Relaxed structures: C2/m Ga2O3(100) on Fd-3m ZnGa2O4(100)

2 cells of Ga2O3(100) on 1 of ZnGa2O4(100), with [001] along [011]; the film is strained by +1.3% and −3.2% in the plane and +1.1% along its normal. The learned potential PET-MAD placed the film on the substrate, for up to three pairs of terminations. DFT then relaxed up to 6 Å on each side of the interface, with the rest of the substrate held and the rest of the film rigid, and the same atoms of each slab alone.

The interface (50 Ga, 84 O and 9 Zn atoms), relaxed in r2SCAN+rVV10:
143
Lattice="5.8848 0 0 0 5.8848 0 0 0 56" pbc="T T F"
O 1.43 2.676 6.549
O 4.224 3.878 6.568
Ga 5.842 3.439 6.911
Zn 2.922 2.997 7.604
O 5.827 1.24 8.706
O 0.058 4.543 8.658
O 2.95 1.308 8.831
Ga 1.42 0.058 8.909
O 2.896 4.616 8.912
Ga 4.431 5.833 8.855
Zn 0.006 2.873 9.835
O 1.605 0.027 10.842
O 4.273 5.873 10.814
Ga 2.963 1.48 10.867
Ga 2.927 4.418 10.886
O 1.61 2.937 10.964
O 4.279 2.945 10.961
Zn 5.872 0.001 11.95
O 2.942 1.605 12.862
O 2.942 4.279 12.862
Ga 1.471 2.942 12.957
Ga 4.414 2.942 12.957
O 0 1.605 13.052
O 0 4.279 13.052
Zn 2.942 0 13.997
O 1.337 2.942 14.943
O 4.548 2.942 14.943
Ga 0 1.471 15.038
Ga 0 4.414 15.038
O 1.337 0 15.133
O 4.548 0 15.133
Zn 2.942 2.942 16.078
O 0 1.337 17.023
O 0 4.548 17.023
Ga 1.471 0 17.118
Ga 4.414 0 17.118
O 2.942 1.337 17.213
O 2.942 4.548 17.213
Zn 0 2.942 18.159
O 1.605 0 19.104
O 4.279 0 19.104
Ga 2.942 1.471 19.199
Ga 2.942 4.414 19.199
O 1.605 2.942 19.294
O 4.279 2.942 19.294
Zn 0.002 0 20.222
O 2.93 1.605 21.198
O 2.93 4.28 21.198
O 0.036 1.614 21.321
Ga 1.477 2.942 21.288
Ga 4.415 2.942 21.259
O 0.036 4.271 21.321
Zn 2.937 0 22.365
O 4.558 2.942 23.208
O 4.638 0 23.259
Ga 5.798 1.444 23.273
O 1.23 2.943 23.344
Ga 5.798 4.441 23.273
O 1.285 0 23.672
Zn 2.902 2.942 24.462
Ga 2.29 0 25.333
O 3.365 1.423 25.399
O 3.365 4.461 25.399
O 1.833 0 27.126
O 2.157 2.943 27.315
O 4.861 2.942 27.294
O 4.636 0 27.364
Ga 3.519 1.551 27.384
Ga 3.519 4.333 27.385
Ga 0.571 2.942 28.233
Ga 0.353 0 28.253
O 0.493 1.468 29.306
O 3.352 1.471 29.334
O 0.493 4.416 29.306
O 3.352 4.414 29.334
Ga 3.373 0 30.416
Ga 3.377 2.942 30.421
Ga 0.346 1.471 31.229
Ga 0.346 4.413 31.229
O 4.989 -0.001 31.301
O 4.987 2.942 31.311
O 1.774 0 31.395
O 1.771 2.942 31.391
O 0.545 1.47 33.226
O 0.545 4.413 33.226
O 3.223 1.472 33.316
O 3.223 4.414 33.316
Ga 1.979 0 33.404
Ga 1.979 2.943 33.404
Ga 4.836 1.47 34.204
Ga 4.836 4.412 34.204
O 1.841 0 35.339
O 1.841 2.943 35.339
O 4.877 2.941 35.29
O 4.877 5.883 35.29
Ga 1.881 1.472 36.424
Ga 1.881 4.414 36.424
Ga 4.738 2.942 37.224
Ga 4.738 5.884 37.224
O 3.495 1.47 37.311
O 3.495 4.413 37.311
O 0.287 1.471 37.401
O 0.287 4.413 37.401
O 4.953 2.942 39.235
O 4.953 5.884 39.235
O 1.746 0 39.325
O 1.746 2.943 39.325
Ga 0.502 1.471 39.413
Ga 0.502 4.414 39.413
Ga 3.358 2.941 40.213
Ga 3.358 5.883 40.213
O 0.364 1.472 41.347
O 3.4 1.47 41.298
O 0.364 4.414 41.347
O 3.4 4.412 41.298
Ga 0.404 0 42.433
Ga 0.404 2.943 42.433
Ga 3.261 1.47 43.233
Ga 3.261 4.413 43.233
O 2.018 2.941 43.319
O 2.018 5.884 43.319
O 4.694 0 43.41
O 4.694 2.942 43.41
O 3.48 1.473 45.236
O 3.48 4.416 45.236
O 0.227 1.473 45.305
O 0.227 4.416 45.305
Ga 4.882 0.002 45.452
Ga 4.882 2.944 45.452
Ga 1.853 1.472 46.136
Ga 1.853 4.415 46.136
O 1.893 0.001 47.199
O 1.893 2.944 47.199
O 4.784 0 47.405
O 4.784 2.942 47.405
Ga 4.796 1.471 48.511
Ga 4.796 4.413 48.511
Ga 1.862 2.941 49.092
Ga 1.862 5.883 49.092
O 0.584 1.47 49.362
O 3.135 1.47 49.383
O 0.584 4.412 49.362
O 3.135 4.412 49.383

The strained slab of C2/m Ga2O3(100) alone (32 Ga and 48 O atoms), relaxed in r2SCAN+rVV10:
80
Lattice="5.8848 0 0 0 5.8848 0 0 0 35.84" pbc="T T F"
O 1.993 0 6.87
O 4.545 0 6.892
O 1.993 2.943 6.87
O 4.545 2.943 6.892
Ga 3.266 1.471 7.15
Ga 3.266 4.414 7.15
Ga 0.332 0 7.739
Ga 0.332 2.942 7.739
O 0.344 1.471 8.843
O 0.344 4.414 8.843
O 3.238 1.471 9.042
O 3.238 4.414 9.042
Ga 3.276 0 10.104
Ga 3.276 2.942 10.104
Ga 0.247 1.472 10.796
Ga 0.247 4.414 10.796
O 4.902 0 10.932
O 4.902 2.943 10.932
O 1.647 0 11.002
O 1.647 2.943 11.002
O 0.435 1.471 12.828
O 0.435 4.413 12.828
O 3.113 1.472 12.918
O 3.113 4.414 12.918
Ga 1.869 0 13.006
Ga 1.869 2.943 13.006
Ga 4.726 1.47 13.806
Ga 4.726 4.412 13.806
O 1.732 0 14.941
O 1.732 2.943 14.941
O 4.767 2.941 14.892
O 4.767 5.884 14.892
Ga 1.771 1.472 16.026
Ga 1.771 4.414 16.026
Ga 4.628 2.942 16.826
Ga 4.628 5.884 16.826
O 3.385 1.47 16.913
O 3.385 4.413 16.913
O 0.177 1.471 17.003
O 0.177 4.413 17.003
O 4.843 -0.001 18.837
O 4.843 2.942 18.837
O 1.636 0.001 18.927
O 1.636 2.943 18.927
Ga 0.392 1.472 19.015
Ga 0.392 4.414 19.015
Ga 3.249 2.941 19.815
Ga 3.249 5.884 19.815
O 0.254 1.472 20.95
O 3.29 1.47 20.901
O 0.254 4.414 20.95
O 3.29 4.412 20.901
Ga 0.294 0.001 22.035
Ga 0.294 2.943 22.035
Ga 3.151 1.47 22.835
Ga 3.151 4.413 22.835
O 1.908 2.942 22.922
O 1.908 5.884 22.922
O 4.585 0 23.012
O 4.585 2.942 23.012
O 3.37 1.473 24.838
O 3.37 4.416 24.838
O 0.117 1.474 24.908
O 0.117 4.416 24.908
Ga 4.772 0.002 25.054
Ga 4.772 2.944 25.054
Ga 1.744 1.473 25.738
Ga 1.744 4.415 25.738
O 1.783 0.001 26.801
O 1.783 2.944 26.801
O 4.675 0 27.007
O 4.675 2.942 27.007
Ga 4.686 1.471 28.114
Ga 4.686 4.413 28.114
Ga 1.752 2.941 28.694
Ga 1.752 5.883 28.694
O 0.474 1.47 28.964
O 3.025 1.47 28.985
O 0.474 4.412 28.964
O 3.025 4.412 28.985

The interface (50 Ga, 84 O and 9 Zn atoms), relaxed in r2SCAN+rVV10:
143
Lattice="5.8848 0 0 0 5.8848 0 0 0 57.6" pbc="T T F"
O 1.332 3.342 7.159
O 4.409 5.254 7.547
Ga 5.814 4.226 7.631
Zn 2.412 2.984 8.627
Ga 4.343 5.882 9.348
O 5.83 1.241 9.477
O 2.846 1.336 9.565
O 0.041 4.487 9.563
O 2.821 4.586 9.703
Ga 1.335 0.024 9.793
Zn 5.871 2.815 10.63
O 4.246 0.009 11.509
O 1.597 0.03 11.671
Ga 2.969 1.47 11.66
O 1.618 2.926 11.745
O 4.271 2.94 11.745
Ga 2.954 4.426 11.661
Zn 5.804 0 12.705
O 2.942 1.605 13.64
O 2.942 4.279 13.64
Ga 1.471 2.942 13.735
Ga 4.414 2.942 13.735
O 0 1.605 13.83
O 0 4.279 13.83
Zn 2.942 0 14.775
O 1.337 2.942 15.72
O 4.548 2.942 15.72
Ga 0 1.471 15.815
Ga 0 4.414 15.815
O 1.337 0 15.91
O 4.548 0 15.91
Zn 2.942 2.942 16.856
O 0 1.337 17.801
O 0 4.548 17.801
Ga 1.471 0 17.896
Ga 4.414 0 17.896
O 2.942 1.337 17.991
O 2.942 4.548 17.991
Zn 0 2.942 18.936
O 1.605 0 19.882
O 4.279 0 19.882
Ga 2.942 1.471 19.977
Ga 2.942 4.414 19.977
O 1.605 2.942 20.072
O 4.279 2.942 20.072
Zn 5.882 5.811 21.008
O 2.954 1.609 21.965
O 5.872 1.6 22.035
Ga 1.466 2.954 22.046
Ga 4.418 2.962 22.047
O 2.945 4.275 21.969
O 0 4.251 22.202
Zn 3.014 5.864 23.12
Ga 5.875 1.333 23.911
O 1.312 2.825 23.995
O 4.559 2.842 24.094
O 4.633 5.85 24.196
O 1.389 0.061 24.267
Ga 5.866 4.358 24.332
Zn 2.919 2.385 24.988
O 0.467 4.344 26.13
Ga 1.523 5.747 26.297
O 2.652 1.265 26.451
O 1.356 0.035 28.273
O 4.38 0.188 28.342
O 4.341 2.79 28.334
Ga 2.892 1.489 28.394
O 1.346 2.665 28.445
Ga 5.754 1.493 28.662
Ga 4.337 4.435 29.209
Ga 1.365 4.313 29.272
O 2.863 4.406 30.307
O 5.781 4.394 30.342
O 2.861 1.381 30.403
O 5.801 1.369 30.515
Ga 1.423 1.419 31.523
Ga 4.296 1.418 31.529
Ga 2.86 4.284 32.262
Ga 5.796 4.271 32.274
O 1.394 3.046 32.365
O 4.32 3.039 32.381
O 1.393 5.687 32.456
O 4.321 5.685 32.459
O 2.857 4.473 34.284
O 5.8 4.473 34.284
O 2.858 1.266 34.374
O 5.801 1.266 34.374
Ga 1.387 0.023 34.462
Ga 4.329 0.023 34.462
Ga 2.857 2.879 35.262
Ga 5.799 2.879 35.262
O 1.385 2.921 36.347
O 4.328 2.921 36.347
O 1.387 5.77 36.396
O 4.329 5.77 36.396
Ga 2.858 5.809 37.482
Ga 5.801 5.809 37.482
Ga 1.386 2.781 38.282
Ga 4.328 2.781 38.282
O 2.857 1.538 38.369
O 5.799 1.538 38.369
O 2.857 4.215 38.459
O 5.8 4.215 38.459
O 1.386 2.996 40.293
O 4.328 2.996 40.293
O 1.387 5.674 40.383
O 4.329 5.674 40.383
Ga 2.858 4.431 40.471
Ga 5.8 4.431 40.471
Ga 1.385 1.402 41.271
Ga 4.328 1.402 41.271
O 2.857 1.444 42.356
O 5.799 1.444 42.356
O 2.858 4.293 42.405
O 5.801 4.293 42.405
Ga 1.387 4.332 43.491
Ga 4.329 4.332 43.491
Ga 2.857 1.304 44.291
Ga 5.799 1.304 44.291
O 1.386 0.061 44.377
O 4.328 0.061 44.377
O 1.386 2.738 44.468
O 4.329 2.738 44.468
O 2.86 1.524 46.294
O 5.802 1.524 46.294
O 2.86 4.155 46.363
O 5.802 4.155 46.363
Ga 1.388 2.925 46.51
Ga 4.33 2.925 46.51
Ga 2.859 5.782 47.194
Ga 5.801 5.782 47.194
O 1.388 5.822 48.257
O 4.33 5.822 48.257
O 1.387 2.828 48.462
O 4.329 2.828 48.462
Ga 2.857 2.84 49.57
Ga 5.8 2.84 49.57
Ga 1.385 5.79 50.15
Ga 4.327 5.79 50.15
O 2.856 1.178 50.441
O 5.799 1.178 50.441
O 2.856 4.512 50.42
O 5.798 4.512 50.42
